Relaxed structures: Sn(100) on Ti-ended Ti2SnC(0001) (211 MAX structure)

The metal film is strained to fit the substrate, and the learned potential PET-MAD placed it. DFT then relaxed the substrate's upper half and the film's two nearest planes, with the rest of the film rigid.

The strained film alone (48 Sn atoms), relaxed in r2SCAN+rVV10:
48
Lattice="-3.1561 10.9331 0 -7.8903 -8.1998 0 0 0 33.9026" pbc="T T F"
Sn -8.411 -4.499 19.269
Sn -9.929 0.987 19.34
Sn -6.857 1.878 19.335
Sn -5.199 -3.571 19.358
Sn -7.943 -1.437 19.444
Sn -4.805 -0.463 19.374
Sn -1.642 0.389 19.366
Sn -3.633 2.834 19.389
Sn -9.523 4.107 19.432
Sn -6.35 4.942 19.397
Sn -3.241 5.924 19.363
Sn -5.268 8.269 19.404
Sn -8.695 -4.583 22.23
Sn -5.572 -3.675 22.292
Sn -4.423 -0.389 22.306
Sn -1.271 0.525 22.307
Sn -10.297 0.887 22.288
Sn -7.121 1.802 22.284
Sn -3.987 2.7 22.322
Sn -6.003 5.092 22.332
Sn -2.845 5.987 22.305
Sn -5.558 8.167 22.335
Sn -7.567 -1.274 22.358
Sn -9.161 4.162 22.353
Sn -8.139 -4.423 25.301
Sn -4.983 -3.512 25.301
Sn -8.139 -1.462 25.301
Sn -4.983 -0.551 25.301
Sn -1.826 0.36 25.301
Sn -9.717 1.043 25.301
Sn -6.561 1.955 25.301
Sn -3.405 2.866 25.301
Sn -9.717 4.005 25.301
Sn -6.561 4.916 25.301
Sn -3.405 5.827 25.301
Sn -4.983 8.332 25.301
Sn -5.772 -3.74 28.235
Sn -7.35 -1.234 28.235
Sn -4.194 -0.323 28.235
Sn -1.038 0.588 28.235
Sn -7.35 1.727 28.235
Sn -4.194 2.638 28.235
Sn -1.037 3.549 28.235
Sn -8.928 4.232 28.235
Sn -5.772 5.144 28.235
Sn -2.616 6.055 28.235
Sn -5.772 8.105 28.235
Sn -2.616 9.016 28.235

The substrate's slab alone (26 C, 26 Sn and 52 Ti atoms), relaxed in r2SCAN+rVV10:
104
Lattice="-3.1561 10.9331 0 -7.8903 -8.1998 0 0 0 33.9026" pbc="T T F"
Sn -7.885 -6.381 5.5
Sn -6.307 -3.647 5.5
Sn -7.885 -0.914 5.5
Sn -4.729 -0.914 5.5
Sn -1.573 -0.914 5.5
Sn -9.463 1.819 5.5
Sn -6.307 1.819 5.5
Sn -3.151 1.819 5.5
Sn -7.885 4.552 5.5
Sn -4.729 4.552 5.5
Sn -1.573 4.552 5.5
Sn -6.307 7.286 5.5
Sn -3.151 7.286 5.5
Ti -7.89 -4.556 7.999
Ti -4.734 -4.555 7.999
Ti -9.468 -1.822 7.999
Ti -6.312 -1.822 7.999
Ti -3.156 -1.822 7.999
Ti -7.89 0.911 7.999
Ti -4.734 0.911 7.999
Ti -1.578 0.911 7.999
Ti -9.468 3.644 7.999
Ti -6.312 3.644 7.999
Ti -3.156 3.644 7.999
Ti -4.734 6.378 7.999
Ti -3.156 9.111 7.999
C -6.313 -5.467 9.098
C -7.891 -2.733 9.098
C -4.734 -2.733 9.098
C -9.469 0 9.098
C -6.313 0 9.098
C -3.156 0 9.098
C 0 0 9.098
C -7.891 2.733 9.098
C -4.734 2.733 9.098
C -1.578 2.733 9.098
C -6.312 5.467 9.098
C -3.156 5.467 9.098
C -4.734 8.2 9.098
Ti -7.89 -6.378 10.214
Ti -6.312 -3.644 10.214
Ti -7.89 -0.911 10.214
Ti -4.734 -0.911 10.214
Ti -1.578 -0.911 10.214
Ti -9.468 1.822 10.214
Ti -6.312 1.822 10.214
Ti -3.156 1.822 10.214
Ti -7.89 4.555 10.214
Ti -4.734 4.556 10.214
Ti -1.578 4.556 10.214
Ti -6.312 7.289 10.214
Ti -3.156 7.289 10.214
Sn -7.89 -4.556 12.525
Sn -4.734 -4.555 12.525
Sn -9.468 -1.822 12.525
Sn -6.312 -1.822 12.525
Sn -3.156 -1.822 12.525
Sn -7.89 0.911 12.525
Sn -4.734 0.911 12.525
Sn -1.578 0.911 12.525
Sn -9.468 3.644 12.525
Sn -6.312 3.644 12.525
Sn -3.156 3.644 12.525
Sn -4.734 6.378 12.525
Sn -3.156 9.111 12.525
Ti -7.89 -6.378 14.841
Ti -6.312 -3.645 14.841
Ti -7.89 -0.912 14.841
Ti -4.734 -0.911 14.841
Ti -1.578 -0.911 14.841
Ti -9.468 1.822 14.841
Ti -6.312 1.822 14.841
Ti -3.156 1.822 14.841
Ti -7.89 4.555 14.841
Ti -4.734 4.555 14.841
Ti -1.578 4.555 14.841
Ti -6.312 7.288 14.841
Ti -3.156 7.288 14.841
C -6.312 -5.467 15.992
C -7.89 -2.733 15.992
C -4.734 -2.733 15.992
C -9.468 0 15.992
C -6.312 0 15.992
C -3.156 0 15.992
C 0 0 15.992
C -7.89 2.733 15.992
C -4.734 2.733 15.992
C -1.578 2.733 15.992
C -6.312 5.466 15.992
C -3.156 5.466 15.992
C -4.734 8.2 15.992
Ti -7.89 -4.556 17.037
Ti -4.734 -4.556 17.037
Ti -9.468 -1.822 17.037
Ti -6.312 -1.822 17.037
Ti -3.156 -1.822 17.037
Ti -7.89 0.911 17.037
Ti -4.734 0.911 17.037
Ti -1.578 0.911 17.037
Ti -9.468 3.644 17.037
Ti -6.312 3.644 17.037
Ti -3.156 3.644 17.037
Ti -4.734 6.378 17.037
Ti -3.156 9.111 17.037

The strained film alone (48 Sn atoms), relaxed in r2SCAN+rVV10:
48
Lattice="-3.1561 10.9331 0 -7.8903 -8.1998 0 0 0 33.9026" pbc="T T F"
Sn -8.201 -4.179 19.267
Sn -5.045 -3.267 19.267
Sn -7.828 -1.109 19.265
Sn -4.672 -0.198 19.265
Sn -1.516 0.713 19.265
Sn -9.779 1.288 19.267
Sn -6.623 2.199 19.267
Sn -3.467 3.11 19.267
Sn -9.406 4.357 19.265
Sn -6.25 5.269 19.265
Sn -3.094 6.18 19.265
Sn -5.045 8.577 19.267
Sn -8.586 -4.285 22.186
Sn -5.43 -3.374 22.186
Sn -7.447 -0.995 22.184
Sn -4.291 -0.084 22.184
Sn -1.135 0.827 22.184
Sn -10.164 1.182 22.186
Sn -7.008 2.093 22.186
Sn -3.851 3.004 22.186
Sn -9.026 4.472 22.184
Sn -5.869 5.383 22.184
Sn -2.713 6.294 22.184
Sn -5.43 8.471 22.186
Sn -6.434 -6.63 25.187
Sn -8.012 -4.125 25.187
Sn -4.856 -3.214 25.187
Sn -8.012 -1.164 25.187
Sn -4.856 -0.253 25.187
Sn -1.7 0.659 25.187
Sn -9.59 1.342 25.187
Sn -6.434 2.253 25.187
Sn -3.278 3.164 25.187
Sn -6.434 5.214 25.187
Sn -3.278 6.125 25.187
Sn -4.856 8.631 25.187
Sn -8.801 -4.353 28.121
Sn -5.645 -3.441 28.121
Sn -2.489 -2.53 28.121
Sn -7.223 -0.936 28.121
Sn -4.067 -0.025 28.121
Sn -0.911 0.886 28.121
Sn -10.379 1.114 28.121
Sn -7.223 2.025 28.121
Sn -4.067 2.936 28.121
Sn -8.801 4.531 28.121
Sn -5.645 5.442 28.121
Sn -2.489 6.353 28.121
